Relaxed structures from a DFT study of these cases:
- dichlorobis(cyclopentadienyl)hafnium adsorbed on a full inhibitor layer of (dimethylamino)trimethylsilane (bound by SiMe3(NMe2) → SiC5H14N* + ½ H2; 2.0 per nm²) on bare W(110)
- the reaction HfCp2Cl2 → C10H9Cl2Hf* + H* (by C-H scission; HfCp2Cl2 = dichlorobis(cyclopentadienyl)hafnium) at a full inhibitor layer of (dimethylamino)trimethylsilane (bound by SiMe3(NMe2) → SiC5H14N* + ½ H2; 2.0 per nm²) on bare W(110)
- the reaction HfCp2Cl2 → Hf(C5H5)2Cl* + Cl* (HfCp2Cl2 = dichlorobis(cyclopentadienyl)hafnium) at a full inhibitor layer of (dimethylamino)trimethylsilane (bound by SiMe3(NMe2) → SiC5H14N* + ½ H2; 2.0 per nm²) on bare W(110)
- the reaction [C5H14NSi]* + HfCp2Cl2 → Cl* + [C5H14NSi]Hf(C5H5)2Cl* (HfCp2Cl2 = dichlorobis(cyclopentadienyl)hafnium) at a full inhibitor layer of (dimethylamino)trimethylsilane (bound by SiMe3(NMe2) → SiC5H14N* + ½ H2; 2.0 per nm²) on bare W(110)
- dichlorobis(cyclopentadienyl)hafnium adsorbed on a full inhibitor layer of (dimethylamino)trimethylsilane (bound by SiMe3(NMe2) → SiC5H14N* + ½ H2; 2.0 per nm²), less one molecule per cell, on bare W(110)
- the reaction HfCp2Cl2 → Hf(C5H5)2Cl* + Cl* (HfCp2Cl2 = dichlorobis(cyclopentadienyl)hafnium) at a full inhibitor layer of (dimethylamino)trimethylsilane (bound by SiMe3(NMe2) → SiC5H14N* + ½ H2; 2.0 per nm²), less one molecule per cell, on bare W(110)

They can include metastable forms and reference structures, such as a clean host or a free molecule. Learned potentials proposed many of the starting structures, and made any amorphous part.

A slab (C15H42N3Si3W84), relaxed in r2SCAN+rVV10 with the first 42 atoms held:
147
Lattice="12.9382 0 0 -5.9863 11.47 0 0 0 25" pbc="T T F"
W 3.862 0.273 6
W 11.586 0.819 6
W 6.373 1.365 6
W 1.159 1.912 6
W 8.883 2.458 6
W 3.669 3.004 6
W -1.545 3.55 6
W 6.179 4.096 6
W 0.965 4.643 6
W 8.69 5.189 6
W 3.476 5.735 6
W -1.738 6.281 6
W 5.986 6.827 6
W 0.772 7.374 6
W 8.497 7.92 6
W 3.283 8.466 6
W -1.931 9.012 6
W 5.793 9.558 6
W 0.579 10.104 6
W -4.635 10.651 6
W 3.09 11.197 6
W 0 0 8.235
W 7.724 0.546 8.235
W 2.51 1.092 8.235
W 10.235 1.639 8.235
W 5.021 2.185 8.235
W -0.193 2.731 8.235
W 7.531 3.277 8.235
W 2.317 3.823 8.235
W 10.042 4.37 8.235
W 4.828 4.916 8.235
W -0.386 5.462 8.235
W 7.338 6.008 8.235
W 2.124 6.554 8.235
W -3.09 7.101 8.235
W 4.635 7.647 8.235
W -0.579 8.193 8.235
W 7.145 8.739 8.235
W 1.931 9.285 8.235
W -3.283 9.832 8.235
W 4.441 10.378 8.235
W -0.772 10.924 8.235
W 5.805 9.547 10.444
W 3.866 0.269 10.478
W 11.582 0.821 10.466
W 6.366 1.377 10.466
W 1.168 1.917 10.476
W 8.882 2.459 10.488
W 3.671 2.984 10.465
W -1.54 3.555 10.467
W 6.186 4.115 10.472
W 0.956 4.642 10.468
W 8.686 5.183 10.49
W 3.475 5.728 10.459
W -1.744 6.268 10.481
W 5.985 6.831 10.469
W 0.773 7.385 10.482
W 8.491 7.907 10.477
W 3.281 8.472 10.476
W -1.932 9.017 10.47
W 0.581 10.11 10.489
W -4.622 10.669 10.478
W 3.07 11.184 10.472
W 0.024 0.029 12.609
W 10.264 1.647 12.613
W 5.056 2.176 12.599
W 2.304 3.87 12.608
W 4.793 4.926 12.604
W 2.135 6.589 12.614
W -3.104 7.083 12.621
W 4.602 7.67 12.603
W -0.588 8.181 12.626
W 7.135 8.772 12.606
W -3.275 9.826 12.619
W 4.439 10.357 12.616
W -0.751 10.918 12.629
W 7.76 0.505 12.67
W -0.197 2.706 12.658
W 7.55 3.259 12.663
W 9.985 4.377 12.733
W -0.397 5.454 12.66
W 7.308 6.061 12.742
W 2.498 1.098 12.778
W 1.889 9.23 12.817
C 9.394 0.265 14.309
C 0.709 3.738 14.422
H 1.785 4.164 14.53
H 4.215 10.898 14.502
C 8.927 3.771 14.648
H 7.881 3.302 14.705
H 9.948 1.119 14.777
H 0.161 4.58 14.909
N 7.198 6.094 15.147
N 2.436 1.403 15.169
H 4.529 1.678 15.185
H 9.508 3.011 15.188
H 5.098 5.857 15.151
H -2.696 7.196 15.234
N 1.961 9.297 15.208
H 6.234 7.966 15.305
H 8.002 8.053 15.321
H 12.289 0.372 15.37
H 3.609 3.173 15.35
H 6.001 4.349 15.384
H 2.781 7.364 15.41
H 3.979 8.663 15.414
H -0.156 9.449 15.407
H 5.895 0.232 15.526
H 0.497 7.815 15.533
H -4.372 10.94 15.493
C 3.642 2.125 15.647
C 5.978 5.41 15.639
H -2.612 11.026 15.57
Si 0.936 2.331 15.655
C 7.143 7.478 15.673
Si 2.305 11.03 15.661
C 2.451 0.076 15.838
Si 8.682 5.241 15.754
C 2.986 8.379 15.767
C 0.67 8.86 15.805
C -2.867 6.46 16.029
C -0.449 1.161 16.1
H 6.909 1.523 16.139
H -1.929 5.904 16.128
C 6.737 0.443 16.182
H 11.574 1.753 16.2
H 3.739 2.047 16.738
H 5.873 5.527 16.725
H 7.123 7.481 16.774
H 2.409 0.189 16.932
H 2.963 8.389 16.864
H 0.7 8.945 16.901
H -3.043 7.004 16.963
H -0.241 0.705 17.074
H 4.357 10.597 17.065
H 6.479 0.172 17.211
H 2.054 3.974 17.21
C 3.364 11.024 17.217
C 1.312 3.178 17.298
H 9.485 0.593 17.537
H 7.566 3.797 17.497
C 8.31 4.596 17.489
H 0.385 3.635 17.659
H 9.235 4.184 17.906
H 2.883 10.494 18.044
H 1.648 2.481 18.071
H 7.975 5.379 18.174

A slab (C20Cl2H38HfN2Si2W84), relaxed in r2SCAN+rVV10 with the first 42 atoms held:
149
Lattice="12.9382 0 0 -5.9863 11.47 0 0 0 27.5" pbc="T T F"
W 3.862 0.273 6
W 11.586 0.819 6
W 6.373 1.365 6
W 1.159 1.912 6
W 8.883 2.458 6
W 3.669 3.004 6
W -1.545 3.55 6
W 6.179 4.096 6
W 0.965 4.643 6
W 8.69 5.189 6
W 3.476 5.735 6
W -1.738 6.281 6
W 5.986 6.827 6
W 0.772 7.374 6
W 8.497 7.92 6
W 3.283 8.466 6
W -1.931 9.012 6
W 5.793 9.558 6
W 0.579 10.104 6
W -4.635 10.651 6
W 3.09 11.197 6
W 0 0 8.235
W 7.724 0.546 8.235
W 2.51 1.092 8.235
W 10.235 1.639 8.235
W 5.021 2.185 8.235
W -0.193 2.731 8.235
W 7.531 3.277 8.235
W 2.317 3.823 8.235
W 10.042 4.37 8.235
W 4.828 4.916 8.235
W -0.386 5.462 8.235
W 7.338 6.008 8.235
W 2.124 6.554 8.235
W -3.09 7.101 8.235
W 4.635 7.647 8.235
W -0.579 8.193 8.235
W 7.145 8.739 8.235
W 1.931 9.285 8.235
W -3.283 9.832 8.235
W 4.441 10.378 8.235
W -0.772 10.924 8.235
W 3.865 0.274 10.464
W 11.589 0.816 10.483
W 6.367 1.378 10.458
W 1.16 1.905 10.503
W 8.884 2.458 10.484
W 3.666 3.002 10.47
W -1.541 3.547 10.468
W 6.187 4.117 10.469
W 0.957 4.646 10.465
W 8.689 5.183 10.487
W 3.469 5.728 10.467
W -1.746 6.269 10.471
W 5.982 6.831 10.467
W 0.777 7.388 10.483
W 8.488 7.904 10.479
W 3.277 8.465 10.472
W -1.937 9.015 10.462
W 5.81 9.561 10.452
W 0.579 10.106 10.489
W -4.629 10.672 10.482
W 3.07 11.185 10.467
W 10.253 1.629 12.613
W 5.078 2.183 12.579
W 2.339 3.853 12.643
W 4.841 4.945 12.601
W -0.401 5.453 12.609
W 2.124 6.546 12.629
W -3.095 7.083 12.617
W 4.597 7.663 12.608
W -0.597 8.181 12.626
W 7.139 8.74 12.587
W -3.273 9.828 12.613
W 4.394 10.343 12.566
W -0.766 10.91 12.604
W 7.749 0.5 12.654
W 2.485 1.06 12.73
W -0.216 2.721 12.662
W 7.559 3.256 12.658
W 10 4.378 12.722
W 0.058 0.028 12.782
W 7.316 6.044 12.755
W 1.862 9.226 12.82
C 9.383 0.23 14.293
H 4.112 10.801 14.478
C 8.977 3.729 14.637
H 10.001 1.062 14.73
Cl 3.149 2.488 14.732
H 7.942 3.239 14.694
H -0.77 3.384 14.831
H 5.099 5.66 15.148
H 9.572 2.975 15.171
N 7.187 5.983 15.161
H -2.721 7.173 15.208
N 1.871 9.361 15.221
Cl 6.595 10.778 15.165
H 7.879 7.973 15.346
H 6.099 0.868 15.398
H 6.06 4.182 15.367
H 2.596 7.393 15.443
H 6.122 7.789 15.386
H -0.23 9.647 15.395
H -1.758 11.384 15.366
H 0.31 7.969 15.519
H 3.854 8.634 15.475
H -3.601 9.507 15.473
C 5.995 5.238 15.632
C -0.31 2.951 15.728
C 7.068 7.348 15.716
Si 2.28 11.084 15.668
Si 8.71 5.187 15.754
C 2.841 8.397 15.804
C 0.549 9.001 15.796
Hf 1.342 1.019 15.903
H 1.468 4.244 16.004
C -2.873 6.445 16.015
H -1.924 5.91 16.121
C 6.823 0.671 16.186
C -3.447 10.27 16.226
C -2.458 11.259 16.177
H 11.16 1.398 16.357
C 0.827 3.469 16.397
H 7.254 1.635 16.479
C -0.899 1.979 16.575
H 5.876 5.34 16.719
H 7.085 7.33 16.817
H -3.058 7.001 16.941
H 2.793 8.408 16.9
H 0.568 9.078 16.893
H 6.328 0.247 17.064
H 4.289 10.548 17.11
C 3.309 11.009 17.248
C 3.371 0.639 17.302
C -4.229 10.49 17.391
H 3.984 1.496 17.538
H 7.641 3.732 17.521
C 8.385 4.532 17.494
H 9.447 0.561 17.61
C 0.955 2.802 17.629
C -0.121 1.88 17.743
H -5.079 9.903 17.705
H 9.324 4.121 17.878
H 2.784 10.469 18.042
C 2.295 0.133 18.068
H 8.069 5.313 18.192
H 1.729 2.972 18.362
H -0.318 1.22 18.574
H 1.936 0.541 18.999

A slab (C20Cl2H38HfN2Si2W84), relaxed in r2SCAN+rVV10 with the first 42 atoms held:
149
Lattice="12.9382 0 0 -5.9863 11.47 0 0 0 27.5" pbc="T T F"
W 3.862 0.273 6
W 11.586 0.819 6
W 6.373 1.365 6
W 1.159 1.912 6
W 8.883 2.458 6
W 3.669 3.004 6
W -1.545 3.55 6
W 6.179 4.096 6
W 0.965 4.643 6
W 8.69 5.189 6
W 3.476 5.735 6
W -1.738 6.281 6
W 5.986 6.827 6
W 0.772 7.374 6
W 8.497 7.92 6
W 3.283 8.466 6
W -1.931 9.012 6
W 5.793 9.558 6
W 0.579 10.104 6
W -4.635 10.651 6
W 3.09 11.197 6
W 0 0 8.235
W 7.724 0.546 8.235
W 2.51 1.092 8.235
W 10.235 1.639 8.235
W 5.021 2.185 8.235
W -0.193 2.731 8.235
W 7.531 3.277 8.235
W 2.317 3.823 8.235
W 10.042 4.37 8.235
W 4.828 4.916 8.235
W -0.386 5.462 8.235
W 7.338 6.008 8.235
W 2.124 6.554 8.235
W -3.09 7.101 8.235
W 4.635 7.647 8.235
W -0.579 8.193 8.235
W 7.145 8.739 8.235
W 1.931 9.285 8.235
W -3.283 9.832 8.235
W 4.441 10.378 8.235
W -0.772 10.924 8.235
W 3.865 0.274 10.464
W 11.589 0.816 10.484
W 6.367 1.378 10.459
W 1.16 1.905 10.504
W 8.884 2.458 10.484
W 3.666 3.002 10.469
W -1.541 3.547 10.468
W 6.187 4.117 10.469
W 0.957 4.646 10.464
W 8.689 5.183 10.487
W 3.469 5.728 10.467
W -1.746 6.269 10.47
W 5.982 6.831 10.467
W 0.777 7.388 10.482
W 8.488 7.904 10.48
W 3.277 8.464 10.472
W -1.937 9.016 10.463
W 5.809 9.561 10.452
W 0.579 10.106 10.489
W -4.629 10.671 10.482
W 3.07 11.185 10.467
W 10.252 1.629 12.613
W 5.077 2.184 12.579
W 2.339 3.853 12.644
W 4.841 4.945 12.601
W -0.402 5.453 12.609
W 2.124 6.546 12.628
W -3.095 7.084 12.617
W 4.597 7.662 12.607
W -0.597 8.182 12.627
W 7.137 8.74 12.589
W -3.274 9.828 12.612
W 4.394 10.343 12.566
W -0.765 10.91 12.605
W 7.749 0.5 12.655
W 2.483 1.06 12.73
W -0.217 2.722 12.662
W 7.56 3.256 12.658
W 10 4.379 12.721
W 0.058 0.028 12.782
W 7.317 6.044 12.755
W 1.864 9.225 12.819
C 9.384 0.229 14.295
H 4.117 10.802 14.477
C 8.981 3.727 14.636
H 10.002 1.061 14.732
Cl 3.149 2.485 14.731
H 7.944 3.24 14.693
H -0.77 3.375 14.831
H 5.103 5.657 15.147
H 9.572 2.973 15.172
N 7.191 5.982 15.161
H -2.721 7.174 15.209
N 1.875 9.357 15.219
Cl 6.597 10.772 15.166
H 7.884 7.971 15.348
H 6.11 0.867 15.409
H 6.065 4.181 15.368
H 2.595 7.387 15.439
H 6.128 7.788 15.388
H -0.225 9.647 15.398
H -1.746 11.388 15.368
H 0.311 7.968 15.516
H 3.856 8.624 15.467
H -3.589 9.51 15.47
C 5.999 5.237 15.633
C -0.311 2.944 15.729
C 7.072 7.346 15.718
Si 2.287 11.078 15.671
Si 8.714 5.186 15.753
C 2.844 8.39 15.8
C 0.553 8.998 15.796
Hf 1.343 1.015 15.905
H 1.467 4.238 16.005
C -2.869 6.444 16.014
H -1.919 5.909 16.115
C 6.834 0.666 16.196
C -3.437 10.273 16.224
C -2.448 11.263 16.177
H 11.159 1.391 16.359
C 0.825 3.463 16.397
H 7.268 1.628 16.491
C -0.901 1.973 16.576
H 5.878 5.339 16.719
H 7.09 7.327 16.819
H -3.051 6.996 16.943
H 2.799 8.4 16.896
H 0.573 9.072 16.894
H 6.339 0.24 17.073
H 4.298 10.532 17.107
C 3.319 10.996 17.249
C 3.379 0.641 17.302
C -4.22 10.491 17.388
H 3.99 1.499 17.541
H 7.645 3.73 17.521
C 8.389 4.529 17.494
H 9.463 0.546 17.613
C 0.953 2.796 17.63
C -0.123 1.873 17.744
H -5.07 9.904 17.702
H 9.328 4.117 17.877
H 2.794 10.456 18.042
C 2.302 0.136 18.066
H 8.074 5.31 18.192
H 1.727 2.967 18.363
H -0.319 1.213 18.575
H 1.94 0.543 18.996

A slab (C20Cl2H38HfN2Si2W84), relaxed in r2SCAN+rVV10 with the first 42 atoms held:
149
Lattice="12.9382 0 0 -5.9863 11.47 0 0 0 27.5" pbc="T T F"
W 3.862 0.273 6
W 11.586 0.819 6
W 6.373 1.365 6
W 1.159 1.912 6
W 8.883 2.458 6
W 3.669 3.004 6
W -1.545 3.55 6
W 6.179 4.096 6
W 0.965 4.643 6
W 8.69 5.189 6
W 3.476 5.735 6
W -1.738 6.281 6
W 5.986 6.827 6
W 0.772 7.374 6
W 8.497 7.92 6
W 3.283 8.466 6
W -1.931 9.012 6
W 5.793 9.558 6
W 0.579 10.104 6
W -4.635 10.651 6
W 3.09 11.197 6
W 0 0 8.235
W 7.724 0.546 8.235
W 2.51 1.092 8.235
W 10.235 1.639 8.235
W 5.021 2.185 8.235
W -0.193 2.731 8.235
W 7.531 3.277 8.235
W 2.317 3.823 8.235
W 10.042 4.37 8.235
W 4.828 4.916 8.235
W -0.386 5.462 8.235
W 7.338 6.008 8.235
W 2.124 6.554 8.235
W -3.09 7.101 8.235
W 4.635 7.647 8.235
W -0.579 8.193 8.235
W 7.145 8.739 8.235
W 1.931 9.285 8.235
W -3.283 9.832 8.235
W 4.441 10.378 8.235
W -0.772 10.924 8.235
W 3.876 0.257 10.448
W 6.363 1.382 10.442
W 11.586 0.825 10.486
W 1.154 1.912 10.492
W 8.888 2.469 10.487
W 3.661 2.998 10.464
W -1.546 3.555 10.486
W 6.186 4.116 10.468
W 0.957 4.628 10.493
W 8.679 5.183 10.485
W 3.466 5.722 10.466
W -1.749 6.257 10.483
W 5.978 6.831 10.459
W 0.778 7.382 10.478
W 8.493 7.911 10.481
W 3.281 8.471 10.47
W -1.937 9.009 10.462
W 5.808 9.563 10.45
W 0.585 10.109 10.488
W -4.629 10.657 10.477
W 3.069 11.186 10.465
W 7.739 0.504 12.648
W 2.576 1.076 12.629
W 10.229 1.617 12.605
W 5.084 2.196 12.574
W 4.842 4.929 12.579
W -0.348 5.52 12.646
W 2.125 6.545 12.601
W -3.105 7.104 12.613
W 4.595 7.666 12.6
W -0.613 8.183 12.608
W 7.131 8.765 12.588
W 4.387 10.342 12.602
W -0.75 10.941 12.594
W 0.01 0.049 12.742
W -0.209 2.711 12.738
W 7.555 3.258 12.651
W 7.317 6.066 12.734
W -3.313 9.785 12.667
W 2.341 3.756 12.758
W 9.981 4.352 12.801
W 1.861 9.21 12.818
C 9.293 0.227 14.288
H 2.999 4.641 14.482
H 4.067 10.819 14.486
H 6.185 10.82 14.496
Cl -1.103 4.297 14.62
H 9.853 1.081 14.744
H 7.743 3.3 14.705
C 8.788 3.767 14.68
Cl -2.676 11.191 14.749
H 5.01 5.931 15.035
N 7.111 6.119 15.135
Hf 1.529 1.688 15.235
H 4.58 2.521 15.191
H 9.357 2.998 15.222
H 6.184 8.014 15.23
N 1.838 9.306 15.211
C 12.706 0.013 15.257
C 2.772 3.827 15.25
H 5.875 4.406 15.33
H -2.634 6.988 15.308
H 7.953 8.047 15.295
H 11.398 1.828 15.429
H 2.587 7.348 15.444
H -0.271 9.555 15.376
H 5.864 0.489 15.508
H 0.301 7.882 15.474
H 3.828 8.605 15.477
C 5.857 5.468 15.57
C 7.069 7.508 15.637
C 3.707 2.869 15.727
Si 2.214 11.035 15.668
Si 8.535 5.223 15.808
C 2.818 8.356 15.802
C 0.517 8.914 15.77
C 12.136 1.184 15.869
H -4.718 10.052 16.056
C 6.696 0.526 16.207
H 0.966 4.696 16.224
C -3.025 6.434 16.169
C -5.309 10.94 16.207
H 6.999 1.574 16.303
C 1.793 4.004 16.275
H 5.689 5.593 16.648
H -2.185 5.892 16.611
H 7.013 7.537 16.736
H -3.374 7.157 16.912
H 2.764 8.37 16.898
H 0.528 8.974 16.869
C 3.274 2.409 16.986
H 4.275 10.552 17.046
C -0.221 1.352 17.133
H 6.37 0.178 17.193
C 3.295 11.005 17.208
C 0.709 0.305 17.338
C 2.117 3.148 17.339
H 9.452 0.571 17.518
H 7.269 3.822 17.483
C 8.065 4.569 17.514
H 3.768 1.661 17.589
H -0.445 2.156 17.817
H 8.946 4.089 17.952
H 2.811 10.494 18.045
H 1.338 0.17 18.206
H 7.758 5.362 18.202
H 1.569 3.046 18.262
